Relaxed surfaces of Ho3CuSiSe7 (P63)

Miller indices refer to the conventional cell with roughly a = 10.2 Å, c = 6.0 Å. A slab's termination, or an adsorbate's site, needn't be the most stable one. Unless it was free, the lattice is the bulk crystal's, which may come from another functional.

A (10-10) slab (4 Cu, 12 Ho, 28 Se and 4 Si atoms), relaxed in r2SCAN:
48
Lattice="6.0417 0 0 0 10.2237 0 0 0 32.6316" pbc="T T F"
Se 4.7 1.672 7.67
Se 4.724 8.163 8.101
Si 5.531 10.192 8.867
Se 1.745 10.153 8.96
Ho 5.897 5.689 9.097
Se 3.103 5.278 9.298
Ho 3.142 2.327 9.923
Se 0.293 3.247 10.441
Ho 3.061 8.095 10.559
Se 4.649 0.165 11.023
Se 0.257 7.261 11.149
Cu 3.304 5.081 11.673
Cu 0.433 5.05 11.923
Se 3.312 2.962 12.738
Se 1.572 9.906 12.81
Ho 0.031 2.117 13.063
Se 3.288 6.9 13.193
Ho 6.019 7.613 13.94
Se 0.271 4.782 14.228
Si 2.504 10.215 14.859
Se 4.76 10.22 14.87
Ho 3.055 4.658 15.002
Se 1.569 1.924 15.624
Se 1.569 8.567 16.15
Se 4.59 6.769 16.481
Se 4.59 3.188 17.008
Ho 0.034 0.454 17.63
Se 1.739 5.115 17.761
Si 5.524 5.121 17.773
Se 3.292 0.329 18.404
Ho 2.998 7.722 18.692
Se 0.267 8.436 19.438
Ho 3.052 2.995 19.569
Se 4.593 5.429 19.822
Se 0.291 2.15 19.894
Cu 3.454 0.062 20.709
Cu 0.284 0.031 20.959
Se 3.278 8.075 21.482
Se 1.628 4.947 21.608
Ho 0.04 7.24 22.073
Se 3.314 1.865 22.191
Ho 0.121 2.785 22.709
Se 0.082 10.057 23.333
Ho 2.876 9.646 23.534
Se 4.766 5.182 23.672
Si 2.51 5.143 23.764
Se 1.704 7.173 24.531
Se 1.679 3.44 24.961

A (10-10) slab (4 Cu, 12 Ho, 28 Se and 4 Si atoms), relaxed in r2SCAN:
48
Lattice="6.0417 0 0 0 10.2237 0 0 0 33.0479" pbc="T T F"
Cu 4.527 10.133 8.415
Se 1.348 4.935 8.576
Se 3.457 8.059 8.556
Se 3.398 1.902 8.803
Ho 5.931 7.343 9.393
Se 0.46 10.08 9.711
Ho 5.847 2.584 9.756
Si 2.328 5.128 10.619
Se 4.6 5.099 10.722
Ho 3 9.902 10.745
Se 1.58 7.052 11.617
Se 1.504 3.446 11.92
Se 4.541 1.666 12.282
Se 4.574 8.318 12.66
Ho 5.993 5.485 13.401
Se 1.697 0.012 13.548
Si 5.486 10.218 13.527
Se 3.271 5.364 14.245
Ho 2.991 2.568 14.592
Se 0.238 3.21 15.166
Ho 2.998 8.043 15.238
Se 4.541 0.242 15.597
Se 0.237 7.277 15.586
Cu 0.366 5.128 16.494
Cu 3.387 5.096 16.554
Se 3.258 2.947 17.462
Se 1.52 9.982 17.451
Ho 6.019 2.181 17.81
Se 3.259 7.013 17.882
Ho 6.012 7.656 18.456
Se 0.25 4.859 18.803
Si 2.465 0.005 19.52
Se 4.718 10.211 19.5
Ho 2.973 4.738 19.647
Se 1.553 1.905 20.388
Se 1.52 8.558 20.766
Se 4.525 6.778 21.128
Se 4.601 3.172 21.431
Ho 6.021 0.322 22.303
Se 1.58 5.125 22.326
Si 5.349 5.095 22.429
Se 3.481 0.144 23.337
Ho 2.826 7.639 23.292
Ho 2.91 2.881 23.654
Se 0.377 8.322 24.245
Se 0.436 2.165 24.492
Se 4.369 5.289 24.472
Cu 1.506 0.091 24.633

A (10-11) slab (6 Cu, 18 Ho, 42 Se and 6 Si atoms), relaxed in r2SCAN with the first 35 atoms held:
72
Lattice="10.2237 0 0 5.1118 10.7189 0 0 0 31.4706" pbc="T T F"
Se 6.77 0.805 11.901
Si 5.112 2.374 11.953
Ho 10.642 2.509 12.522
Se 12.091 8.124 12.661
Se 8.078 7.726 12.932
Se 5.112 10.226 12.988
Cu 10.224 7.036 13.548
Se 5.112 3.648 13.82
Ho 2.947 5.816 13.922
Ho 7.695 5.218 14.331
Se 8.565 2.163 14.631
Ho 12.752 10.13 14.636
Se 9.946 10.585 14.638
Se 10.502 5.054 14.755
Se 1.927 1.779 14.893
Se 5.38 6.967 15.011
Ho 7.277 9.532 15.044
Cu 10.224 8.739 16.044
Si 10.224 1.639 16.112
Ho 4.694 2.12 16.445
Se 12.369 7.913 16.462
Se 4.843 10.126 16.513
Se 3.185 4.594 16.63
Se 8.356 7.515 16.733
Se 6.77 4.21 16.892
Si 5.112 5.78 16.943
Ho 10.642 5.914 17.513
Se 6.98 0.811 17.651
Se 2.966 0.413 17.923
Se 10.224 2.913 17.978
Cu 10.224 10.441 18.539
Se 5.112 7.053 18.81
Ho 13.17 9.222 18.913
Ho 7.695 8.623 19.321
Se 4.834 3.272 19.629
Se 12.385 5.15 7.834
Se 8.059 4.629 8.014
Cu 10.312 4.162 8.517
Ho 2.716 3.063 9.388
Se 13.683 9.574 9.453
Se 10.052 7.562 9.624
Se 10.525 1.933 9.653
Ho 7.902 2.464 9.655
Se 7.116 9.235 9.779
Ho 12.726 6.992 9.928
Se 5.364 3.584 10.014
Ho 7.525 6.439 10.105
Cu 10.244 5.569 10.92
Si 5.148 9.107 10.911
Se 4.962 6.83 11.346
Se 3.18 1.212 11.604
Se 12.311 4.613 11.571
Ho 9.732 9.472 11.669
Se 8.448 4.256 11.75
Se 10.536 8.271 19.428
Ho 7.718 2.727 19.621
Se 8.527 5.538 19.669
Se 12.132 4.984 20.029
Se 5.37 10.278 20.062
Ho 1.943 1.954 20.155
Cu 5.053 1.259 20.819
Ho 4.552 5.707 21.062
Se 7.232 0.502 21.217
Si 10.159 5.135 21.279
Se 9.839 2.921 21.708
Se 13.354 7.962 21.717
Se 8.434 10.659 21.656
Se 6.597 7.442 21.916
Ho 10.728 9.137 21.987
Si 5.095 9.193 22.196
Se 10.171 6.526 22.995
Se 5.073 10.382 23.936

A (11-22) slab (8 Cu, 24 Ho, 56 Se and 8 Si atoms), relaxed in r2SCAN with the first 42 atoms held:
96
Lattice="11.8754 0 0 0 17.7079 0 0 0 26.7533" pbc="T T F"
Se 11.115 0.881 11.251
Ho 8.022 10.072 11.281
Se 5.493 11.805 11.257
Se 11.431 14.757 11.257
Se 8.137 16.79 11.514
Se 1.96 10.253 11.655
Si 11.818 2.951 11.913
Si 5.88 5.903 11.913
Se 9.919 4.219 11.958
Se 3.75 5.1 12.095
Ho 6.518 14.547 12.17
Se 0.591 6.537 12.464
Ho 11.736 12.015 12.596
Cu 6.351 0 12.709
Se 6.05 2.317 12.747
Cu 0.413 8.854 12.709
Se 8.604 12.608 12.735
Se 2.436 13.489 12.871
Ho 10.232 16.49 13.484
Se 4.682 16.308 13.556
Se 1.239 16.827 13.579
Ho 9.919 6.911 13.669
Se 10.38 9.772 13.697
Ho 3.934 10.797 13.697
Ho 3.621 1.218 13.882
Se 1.092 2.951 13.858
Se 7.03 5.903 13.858
Se 6.714 9.735 13.852
Se 3.736 7.936 14.114
Se 9.435 1.399 14.256
Si 7.417 11.805 14.513
Si 1.479 14.757 14.513
Se 5.518 13.073 14.559
Se 11.224 13.954 14.695
Ho 2.117 5.693 14.771
Se 8.066 15.391 15.065
Ho 7.335 3.161 15.196
Cu 7.888 0 15.309
Se 4.204 3.754 15.335
Cu 1.95 8.854 15.309
Se 1.65 11.171 15.348
Se 9.91 4.635 15.472
Se 11.438 13.152 7.615
Se 10.11 16.508 8.143
Se 3.7 10.124 8.274
Se 0.899 7.945 8.929
Ho 0.888 10.979 8.859
Ho 7.51 16.331 8.898
Se 6.599 1.347 9.02
Si 10.334 14.472 9.107
Se 2.433 13.316 9.315
Se 8.166 13.711 9.451
Si 4 11.809 9.589
Se 5.021 15.373 9.883
Se 1.093 3.752 10.059
Ho 11.269 5.904 10.106
Cu 4.985 17.696 10.1
Se 6.837 4.667 10.229
Cu 10.95 8.82 10.151
Se 10.415 11.073 10.237
Ho 4.679 2.941 10.406
Se 9.139 7.527 10.911
Se 5.604 7.98 10.883
Se 3.006 0.834 11.033
Ho 2.852 7.69 11.146
Ho 2.543 15.742 11.229
Ho 8.413 1.912 11.286
Se 0.132 7.445 15.789
Se 5.758 0.766 15.983
Ho 5.794 7.752 16.119
Ho 5.563 15.618 16.13
Ho 11.347 1.932 16.281
Se 8.723 8.086 16.34
Se 2.259 0.854 16.465
Ho 11.038 10.204 16.545
Se 8.575 11.85 16.47
Se 2.749 14.613 16.485
Se 11.097 16.846 16.758
Se 4.767 10.38 17.012
Ho 9.791 14.458 17.121
Si 3.145 2.811 17.193
Si 9.054 5.965 17.218
Se 1.164 4.007 17.408
Se 6.906 5.251 17.356
Se 3.573 6.564 17.409
Cu 3.16 8.848 17.724
Cu 9.048 17.439 17.701
Ho 2.362 11.803 17.781
Se 8.853 2.104 17.88
Se 11.521 12.563 18.18
Ho 0.958 6.762 18.256
Ho 6.513 1.018 18.535
Se 7.247 16.035 18.508
Se 1.133 9.488 18.792
Se 4.334 2.671 19.086
Se 10.265 5.987 19.086

A (0001) slab (4 Cu, 12 Ho, 28 Se and 4 Si atoms), relaxed in r2SCAN with the first 16 atoms held:
48
Lattice="10.2237 0 0 -5.1118 8.854 0 0 0 26.8774" pbc="T T F"
Se 1.658 4.635 12.238
Se -1.927 5.1 12.238
Se 0.268 7.973 12.238
Se 5.112 2.951 12.405
Si 0 5.903 13.166
Ho 7.277 1.218 13.712
Ho 2.528 1.943 13.712
Ho 5.53 5.693 13.712
Se -0.278 2.317 13.97
Se 3.244 7.455 13.97
Se -2.966 7.936 13.97
Cu 0 0 14.09
Se 4.843 0.881 15.259
Se 7.039 3.754 15.259
Se 3.453 4.219 15.259
Se 0 5.903 15.426
Cu 0 0 7.659
Se -0.132 2.383 7.686
Se 3.114 7.548 7.686
Se -2.982 7.777 7.686
Ho 7.675 1.278 8.353
Ho 2.381 1.568 8.353
Ho 5.279 6.008 8.353
Se 4.994 0.856 9.054
Se 6.985 3.898 9.054
Se 3.356 4.101 9.054
Se 0 5.903 9.219
Si 5.112 2.951 10.11
Ho -0.317 3.437 10.647
Ho 2.294 6.861 10.647
Ho -1.977 7.41 10.647
Se 8.16 0.997 10.947
Se 1.896 1.289 10.947
Se 5.28 6.568 10.947
Cu 0 0 11.411
Si 5.112 2.951 16.4
Ho -0.523 3.063 16.715
Ho 2.721 6.87 16.715
Ho -2.198 7.775 16.715
Cu 0 0 16.815
Se 8.06 0.823 16.843
Se 1.795 1.463 16.843
Se 5.481 6.568 16.843
Se 5.112 2.951 18.516
Se 1.794 4.685 18.486
Se -1.951 4.957 18.486
Se 0.157 8.065 18.486
Si 0 5.903 18.697
